Relaxed crystal structures

SrLaO2I (Cmcm), relaxed in r2SCAN+rVV10:
{"group": "Cmcm", "cell": {"a": 5.978, "b": 13.467, "c": 5.951}, "sites": [["Sr", "4c", 0, 0.0826, 0.25], ["La", "4c", 0, 0.4222, 0.25], ["O", "8e", 0.2629, 0, 0], ["I", "4c", 0, 0.7517, 0.25]]}

PbLuO2Br (Cmcm), relaxed in r2SCAN+rVV10:
{"group": "Cmcm", "cell": {"a": 5.638, "b": 12.158, "c": 5.592}, "sites": [["Pb", "4c", 0, 0.0988, 0.25], ["Lu", "4c", 0, 0.4208, 0.25], ["O", "8e", 0.2646, 0, 0], ["Br", "4c", 0, 0.7516, 0.25]]}

PbLaO2Cl (Cmcm), relaxed in r2SCAN+rVV10:
{"group": "Cmcm", "cell": {"a": 5.686, "b": 12.085, "c": 5.729}, "sites": [["Pb", "4c", 0, 0.0957, 0.25], ["La", "4c", 0, 0.3992, 0.25], ["O", "8e", 0.254, 0, 0], ["Cl", "4c", 0, 0.7502, 0.25]]}

BiCdO2Cl (Cmcm), relaxed in r2SCAN+rVV10:
{"group": "Cmcm", "cell": {"a": 5.621, "b": 11.505, "c": 5.475}, "sites": [["Cd", "4c", 0, 0.0852, 0.25], ["Bi", "4c", 0, 0.4023, 0.25], ["O", "8e", 0.2646, 0, 0], ["Cl", "4c", 0, 0.7604, 0.25]]}
